Relaxed surfaces of ScNi3H (P63/mmc)

Miller indices refer to the conventional cell with roughly a = 5.3 Å, c = 4.3 Å. A slab's termination, or an adsorbate's site, needn't be the most stable one. Unless it was free, the lattice is the bulk crystal's, which may come from another functional.

A (0001) slab (12 H, 36 Ni and 12 Sc atoms), relaxed in r2SCAN:
60
Lattice="5.2443 0 0 0 9.0834 0 0 0 27.9081" pbc="T T F"
H 0 9.072 7.749
H 2.622 4.539 8.048
Sc 0 3.028 8.446
Sc 2.622 7.568 8.425
Ni 1.332 0.759 8.575
Ni 3.913 0.759 8.575
Ni 2.622 2.954 8.612
Ni 1.261 5.336 8.624
Ni 3.984 5.336 8.624
Ni 0 7.551 8.583
H 0 0.007 9.682
Ni 0 1.496 10.686
Ni 1.336 3.796 10.676
Ni 3.908 3.796 10.676
Ni 2.622 6.034 10.683
Ni 1.3 8.332 10.69
Ni 3.944 8.332 10.69
Sc 2.622 1.514 10.76
Sc 0 6.052 10.773
H 2.622 4.544 11.586
H 0 0.008 11.792
Ni 1.27 0.735 12.875
Ni 3.974 0.735 12.875
Sc 0 3.031 12.85
Ni 2.622 3.07 12.878
Ni 1.356 5.272 12.876
Ni 3.888 5.272 12.876
Ni 0 7.622 12.873
Sc 2.622 7.569 12.865
H 2.622 4.534 13.904
H 0 0.008 14.004
Ni 0 1.471 15.03
Ni 1.352 3.807 15.033
Ni 3.893 3.807 15.033
Ni 2.622 6.003 15.035
Sc 0 6.056 15.043
Ni 1.266 8.353 15.032
Ni 3.978 8.353 15.032
Sc 2.622 1.511 15.058
H 2.622 4.534 16.116
H 0 9.081 16.322
Sc 0 3.028 17.148
Sc 2.622 7.573 17.135
Ni 1.286 0.746 17.232
Ni 3.958 0.746 17.232
Ni 2.622 3.046 17.222
Ni 1.322 5.293 17.218
Ni 3.922 5.293 17.218
Ni 0 7.591 17.226
H 2.622 4.535 18.226
Ni 0 1.588 19.296
Ni 1.29 3.783 19.333
Ni 3.954 3.783 19.333
Ni 2.622 6.074 19.325
Ni 1.362 8.289 19.285
Ni 3.883 8.289 19.285
Sc 2.622 1.514 19.462
Sc 0 6.057 19.483
H 0 0.003 19.86
H 2.622 4.553 20.159

A (0001) slab (6 H, 18 Ni and 6 Sc atoms), relaxed in r2SCAN with the first 10 atoms held:
30
Lattice="5.2443 0 0 -2.6222 4.5417 0 0 0 26.8241" pbc="T T F"
H 0 0 11.786
Ni 1.275 0.736 12.87
Ni 3.97 0.736 12.87
Sc 0 3.028 12.87
Ni 2.622 3.07 12.87
H 0 0 13.954
Ni 0 1.472 15.038
Sc 2.622 1.514 15.038
Ni -1.347 3.806 15.038
Ni 1.347 3.806 15.038
H 0 0 7.759
Sc 0 3.028 8.416
Ni 1.339 0.773 8.566
Ni 3.906 0.773 8.566
Ni 2.622 2.996 8.566
H 0 0 9.68
Ni 0 1.5 10.68
Sc 2.622 1.514 10.748
Ni -1.323 3.792 10.68
Ni 1.323 3.792 10.68
H 0 0 16.291
Sc 0 3.028 17.137
Ni 1.288 0.744 17.215
Ni 3.956 0.744 17.215
Ni 2.622 3.054 17.215
Ni 0 1.566 19.282
Ni -1.266 3.758 19.282
Ni 1.266 3.758 19.282
Sc 2.622 1.514 19.439
H 0 0 19.885

A (10-10) slab (6 H, 18 Ni and 6 Sc atoms), relaxed in r2SCAN:
30
Lattice="4.336 0 0 0 5.2443 0 0 0 28.5251" pbc="T T F"
H 2.307 0 7.613
Ni 3.18 1.248 8.361
Ni 3.18 3.997 8.361
Ni 1.131 0 8.911
Sc 1.065 2.622 8.912
Sc 3.255 0 10.52
Ni 3.26 2.622 10.507
Ni 1.079 1.359 11.244
Ni 1.079 3.885 11.244
H 2.167 2.622 11.998
H 4.328 2.622 11.972
Ni 3.247 1.358 12.739
Ni 3.247 3.886 12.739
Sc 1.08 0 13.493
Ni 1.079 2.622 13.465
Sc 3.248 2.622 15.032
Ni 3.247 0 15.06
Ni 1.079 1.264 15.786
Ni 1.079 3.98 15.786
H 4.335 0 16.527
H 2.16 0 16.553
Ni 3.247 1.263 17.281
Ni 3.247 3.981 17.281
Ni 1.092 0 18.018
Sc 1.087 2.622 18.005
Sc 3.233 0 19.613
Ni 3.299 2.622 19.615
Ni 1.012 1.374 20.165
Ni 1.012 3.87 20.165
H 0.139 2.622 20.912

A (20-21) slab (12 H, 36 Ni and 12 Sc atoms), relaxed in r2SCAN with the first 20 atoms held:
60
Lattice="5.2443 0 0 2.6222 9.7894 0 0 0 26.1691" pbc="T T F"
H 5.244 9.603 11.473
Ni 1.347 3.036 12.33
Ni 3.897 3.036 12.33
Sc 2.622 7.94 12.312
Ni 5.244 7.96 12.274
H 2.622 1.734 12.479
Ni 1.347 0.432 12.628
Ni 3.897 0.432 12.628
Sc 5.244 5.317 12.647
Ni 2.622 5.298 12.684
H 2.622 3.655 13.485
Ni 2.622 2.011 14.286
Sc 5.244 1.992 14.323
Ni 3.897 6.877 14.342
Ni 6.592 6.877 14.342
H 2.622 5.575 14.491
Ni 1.347 4.273 14.64
Ni 3.897 4.273 14.64
Ni 2.622 9.139 14.696
Sc 5.244 9.158 14.658
H 5.244 1.619 7.556
H 5.244 3.77 8.108
Sc 2.622 0.314 8.252
Ni 3.977 5.096 8.412
Ni 6.511 5.096 8.412
Ni 5.244 0.375 8.519
Sc 2.622 7.423 8.55
Ni 1.228 2.573 8.581
Ni 4.017 2.573 8.581
Ni 5.244 7.393 8.795
H 5.244 5.768 9.256
Sc 2.622 4.072 10.298
Ni 5.244 4.128 10.309
Ni 3.971 8.977 10.263
Ni 6.518 8.977 10.263
H 5.244 7.632 10.52
Ni 2.622 1.422 10.615
Ni 3.931 6.386 10.634
Ni 6.557 6.386 10.634
Sc 5.244 1.536 10.662
H 2.622 7.508 15.476
Ni 1.314 0.917 16.342
Ni 3.931 0.917 16.342
Sc 5.244 5.786 16.288
Ni 2.622 5.893 16.35
H 2.622 9.475 16.479
Sc 2.622 3.213 16.63
Ni 5.244 3.161 16.665
Ni 3.895 8.123 16.722
Ni 6.593 8.123 16.722
H 5.244 1.642 17.776
Ni 2.622 9.747 18.185
Ni 3.978 4.734 18.322
Ni 6.511 4.734 18.322
Sc 5.244 9.669 18.431
Ni 5.244 6.88 18.465
Ni 1.323 2.215 18.575
Ni 3.922 2.215 18.575
Sc 2.622 7.019 18.721
H 5.244 3.942 19.044

A (10-13) slab (16 H, 48 Ni and 16 Sc atoms), relaxed in r2SCAN with the first 30 atoms held:
80
Lattice="5.2443 0 0 2.6222 14.2984 0 0 0 25.8163" pbc="T T F"
H 5.244 10.628 10.893
Ni 1.347 6.673 11.014
Ni 3.897 6.673 11.014
Sc 2.622 12.399 11.467
Ni 5.244 12.359 11.48
H 5.244 1.315 11.582
Sc 5.244 4.529 11.697
Ni 2.622 4.569 11.684
Ni 3.97 10.256 12.149
Ni 6.519 10.256 12.149
H 2.622 6.3 12.271
Ni 1.275 2.345 12.392
Ni 3.97 2.345 12.392
Sc 5.244 8.072 12.844
Ni 2.622 8.032 12.857
H 5.244 11.286 12.959
Sc 2.622 0.201 13.074
Ni 5.244 0.241 13.061
Ni 1.347 5.928 13.527
Ni 3.897 5.928 13.527
H 5.244 1.972 13.648
Ni 3.97 12.316 13.769
Ni 6.519 12.316 13.769
Sc 2.622 3.744 14.222
Ni 5.244 3.704 14.234
H 2.622 6.958 14.336
Ni 5.244 10.212 14.438
Sc 2.622 10.172 14.451
Ni 1.275 1.6 14.904
Ni 3.97 1.6 14.904
Sc 5.244 3.135 7.639
H 5.244 0.046 7.719
Ni 2.622 3.019 7.848
H 2.622 4.681 8.084
Ni 3.926 8.993 8.244
Ni 6.562 8.993 8.244
Ni 1.31 1.007 8.308
Ni 3.934 1.007 8.308
H 5.244 10.127 8.417
Sc 5.244 6.83 8.687
Ni 2.622 6.852 8.794
Sc 5.244 13.115 8.836
Ni 2.622 13.15 8.967
Ni 1.347 4.656 9.3
Ni 3.897 4.656 9.3
H 5.244 0.618 9.56
Ni 3.94 11.054 9.607
Ni 6.548 11.054 9.607
Ni 5.244 2.406 10.092
H 2.622 5.677 10.115
Sc 2.622 2.438 10.179
Ni 5.244 8.933 10.331
Sc 2.622 8.873 10.4
Ni 1.301 0.251 10.765
Ni 3.943 0.251 10.765
Ni 3.897 8.007 15.156
Ni 6.592 8.007 15.156
H 5.244 11.874 15.233
Sc 2.622 13.698 15.52
Ni 5.244 13.629 15.589
Sc 5.244 5.836 15.728
H 5.244 2.588 15.802
Ni 2.622 5.884 15.819
Ni 3.928 11.517 16.324
Ni 6.561 11.517 16.324
Ni 1.276 3.596 16.606
Ni 3.968 3.596 16.606
Ni 2.622 9.425 16.907
Sc 5.244 9.417 17.05
Ni 5.244 1.417 17.132
Sc 2.622 1.434 17.234
Ni 3.958 7.225 17.572
Ni 6.531 7.225 17.572
H 5.244 12.48 17.602
Ni 3.925 13.577 17.686
Ni 6.564 13.577 17.686
H 5.244 3.547 17.828
H 2.622 8.141 17.958
Ni 5.244 5.212 18.05
Sc 2.622 5.133 18.256
